Relaxed structures: Im-3m Ta(110) on R3c ZnSnO3(11-20)

11 cells of Ta(110) on 2 of ZnSnO3(11-20), with [1-13] along [1-10-1]; the film is strained by +4.6% and −3.6% in the plane and −0.7% along its normal. The learned potential PET-MAD placed the film on the substrate, for up to three pairs of terminations. DFT then relaxed up to 6 Å on each side of the interface, with the rest of the substrate held and the rest of the film rigid, and the same atoms of each slab alone.

The interface (O84Sn28Ta55Zn28), relaxed in r2SCAN+rVV10:
195
Lattice="5.5677 0 0 1.1682 15.2848 0 0 0 43.2" pbc="T T F"
O 4.341 4.895 7.239
O 4.925 12.537 7.239
O 0.669 2.051 7.548
O 1.253 9.694 7.548
O 2.628 7.431 7.615
O 3.212 15.073 7.615
Zn 5.416 3.661 8.118
Zn 6 11.303 8.118
Zn 0.094 0.101 8.251
Zn 0.678 7.743 8.251
Sn 2.407 1.664 8.44
Sn 2.918 5.562 8.365
Sn 2.991 9.306 8.44
Sn 3.502 13.204 8.365
O 0.969 5.89 9.048
O 1.553 13.532 9.048
O 2.574 3.578 9.064
O 3.158 11.221 9.064
O 4.175 0.985 9.236
O 4.759 8.627 9.236
O 1.394 0.929 10.053
O 1.978 8.571 10.053
O 5.267 3.554 10.168
O 3.762 5.887 10.175
O 5.851 11.197 10.168
O 4.346 13.529 10.175
Sn 5.669 5.471 10.885
Sn 6.253 13.113 10.885
Sn 5.325 1.674 10.952
Zn 3.111 3.845 10.96
Zn 3.412 7.621 11.011
Sn 5.909 9.316 10.952
Zn 3.695 11.487 10.96
Zn 3.996 15.263 11.011
O 5.532 7.376 11.682
O 6.116 15.019 11.682
O 3.457 2.053 11.784
O 4.041 9.695 11.784
O 1.675 4.785 11.977
O 2.26 12.427 11.977
O 4.456 4.784 12.547
O 5.04 12.427 12.547
O 0.668 2.055 12.74
O 1.252 9.697 12.74
O 2.763 7.38 12.832
O 3.347 15.023 12.832
Zn 5.567 0 13.584
Sn 2.551 1.663 13.584
Zn 5.859 3.821 13.584
Sn 2.843 5.484 13.584
Zn 6.151 7.642 13.584
Sn 3.135 9.306 13.584
Zn 6.443 11.463 13.584
Sn 3.427 13.127 13.584
O 2.471 3.559 14.337
O 3.055 11.202 14.337
O 0.96 5.876 14.428
O 1.544 13.518 14.428
O 4.164 0.963 14.621
O 4.748 8.605 14.621
O 1.38 0.963 15.181
O 1.964 8.605 15.181
O 3.744 5.876 15.374
O 4.328 13.518 15.374
O 5.254 3.559 15.465
O 5.838 11.202 15.465
Zn 2.783 0 16.218
Sn 5.335 1.663 16.218
Zn 3.075 3.821 16.218
Sn 5.627 5.484 16.218
Zn 3.367 7.642 16.218
Sn 5.919 9.306 16.218
Zn 3.659 11.463 16.218
Sn 6.211 13.127 16.218
O 5.546 7.38 16.971
O 6.13 15.023 16.971
O 3.452 2.055 17.062
O 4.036 9.697 17.062
O 1.672 4.784 17.255
O 2.256 12.427 17.255
O 4.456 4.784 17.815
O 5.04 12.427 17.815
O 0.668 2.055 18.008
O 1.252 9.697 18.008
O 2.763 7.38 18.099
O 3.347 15.023 18.099
Zn 5.567 0 18.852
Sn 2.551 1.663 18.852
Zn 5.859 3.821 18.852
Sn 2.843 5.484 18.852
Zn 6.151 7.642 18.852
Sn 3.135 9.306 18.852
Zn 6.443 11.463 18.852
Sn 3.427 13.127 18.852
O 2.471 3.559 19.604
O 3.055 11.202 19.604
O 0.96 5.876 19.696
O 1.544 13.518 19.696
O 4.139 0.95 19.889
O 4.725 8.572 19.907
O 1.356 0.97 20.436
O 1.931 8.592 20.453
O 4.361 13.475 20.624
O 5.275 3.57 20.735
O 3.736 5.84 20.682
O 5.9 11.188 20.733
Sn 5.285 1.672 21.442
Zn 3.944 15.238 21.402
Zn 3.066 3.846 21.48
Sn 5.662 5.478 21.503
Zn 3.336 7.63 21.464
Sn 5.886 9.31 21.475
Zn 3.682 11.554 21.477
Sn 6.306 13.087 21.51
O 6.084 15.007 22.183
O 5.479 7.382 22.284
O 3.982 9.738 22.289
O 3.408 2.109 22.36
O 1.722 4.8 22.629
O 2.358 12.499 22.64
O 5.111 12.451 23.023
O 4.606 4.782 23.139
O 3.323 15.086 23.242
O 0.487 1.976 23.283
O 2.634 7.436 23.331
O 1.107 9.723 23.341
Zn 5.468 0.113 23.974
Sn 2.463 1.655 24.124
Zn 0.644 7.653 24.076
Sn 3.05 9.421 24.09
Sn 3.556 13.279 24.149
Zn 0.46 3.769 24.193
Sn 3.022 5.55 24.159
Zn 5.646 11.165 24.366
O 4.021 0.442 25.3
O 1.944 14.41 25.406
O 4.028 3.247 25.618
O 0.726 6.195 25.571
O 5.306 8.664 25.629
O 2.015 11.578 25.614
Ta 2.084 3.261 26.631
Ta 5.136 4.64 26.669
Ta 0.895 10.176 26.74
Ta 3.931 11.572 26.657
Ta 4.687 14.304 26.818
Ta 1.312 0.529 26.884
Ta 4.513 1.734 26.862
Ta 2.577 6.067 26.875
Ta 3.468 8.764 26.856
Ta 1.466 13.073 26.887
Ta 5.799 7.401 27.129
Ta 2.829 1.165 29.145
Ta 0.426 2.565 29.091
Ta 3.537 3.922 29.116
Ta 1.099 5.301 29.139
Ta 2.475 10.91 29.126
Ta 5.574 12.266 29.116
Ta 3.183 13.678 29.131
Ta 6.364 15.057 29.113
Ta 4.186 6.672 29.227
Ta 1.837 8.153 29.224
Ta 4.912 9.524 29.15
Ta 1.208 0.469 31.454
Ta 4.351 1.858 31.454
Ta 1.927 3.248 31.454
Ta 5.07 4.637 31.454
Ta 2.645 6.027 31.454
Ta 5.788 7.416 31.454
Ta 3.364 8.806 31.454
Ta 0.939 10.195 31.454
Ta 4.082 11.585 31.454
Ta 1.658 12.975 31.454
Ta 4.801 14.364 31.454
Ta 2.78 1.165 33.799
Ta 0.355 2.554 33.799
Ta 3.498 3.944 33.799
Ta 1.073 5.333 33.799
Ta 4.217 6.723 33.799
Ta 1.792 8.112 33.799
Ta 4.935 9.502 33.799
Ta 2.511 10.891 33.799
Ta 5.654 12.281 33.799
Ta 3.229 13.67 33.799
Ta 6.372 15.06 33.799
Ta 1.208 0.465 35.979
Ta 4.351 1.854 35.979
Ta 1.926 3.244 35.979
Ta 5.069 4.633 35.979
Ta 2.645 6.023 35.979
Ta 5.788 7.412 35.979
Ta 3.363 8.802 35.979
Ta 0.939 10.191 35.979
Ta 4.082 11.581 35.979
Ta 1.657 12.97 35.979
Ta 4.8 14.36 35.979

The strained slab of Im-3m Ta(110) alone (Ta55), relaxed in r2SCAN+rVV10:
55
Lattice="5.5677 0 0 1.1682 15.2848 0 0 0 22.4" pbc="T T F"
Ta 1.21 0.472 6.66
Ta 4.353 1.861 6.66
Ta 1.929 3.251 6.66
Ta 5.072 4.64 6.66
Ta 2.647 6.03 6.66
Ta 5.79 7.419 6.66
Ta 3.366 8.809 6.66
Ta 0.941 10.198 6.66
Ta 4.085 11.588 6.66
Ta 1.66 12.977 6.66
Ta 4.803 14.367 6.66
Ta 2.782 1.167 8.882
Ta 0.357 2.556 8.882
Ta 3.5 3.946 8.882
Ta 1.076 5.335 8.882
Ta 4.219 6.725 8.882
Ta 1.794 8.114 8.882
Ta 4.938 9.504 8.882
Ta 2.513 10.893 8.882
Ta 5.656 12.283 8.882
Ta 3.232 13.672 8.882
Ta 6.375 15.062 8.882
Ta 1.21 0.472 11.2
Ta 4.353 1.861 11.2
Ta 1.929 3.251 11.2
Ta 5.072 4.641 11.2
Ta 2.647 6.03 11.2
Ta 5.791 7.42 11.2
Ta 3.366 8.809 11.2
Ta 0.941 10.199 11.2
Ta 4.084 11.588 11.2
Ta 1.66 12.978 11.2
Ta 4.803 14.367 11.2
Ta 2.782 1.168 13.545
Ta 0.357 2.557 13.545
Ta 3.5 3.947 13.545
Ta 1.076 5.336 13.545
Ta 4.219 6.726 13.545
Ta 1.794 8.115 13.545
Ta 4.937 9.505 13.545
Ta 2.513 10.894 13.545
Ta 5.656 12.284 13.545
Ta 3.231 13.673 13.545
Ta 6.374 15.063 13.545
Ta 1.21 0.468 15.725
Ta 4.353 1.857 15.725
Ta 1.928 3.247 15.725
Ta 5.071 4.636 15.725
Ta 2.647 6.026 15.725
Ta 5.79 7.415 15.725
Ta 3.365 8.805 15.725
Ta 0.941 10.194 15.725
Ta 4.084 11.584 15.725
Ta 1.659 12.973 15.725
Ta 4.802 14.363 15.725
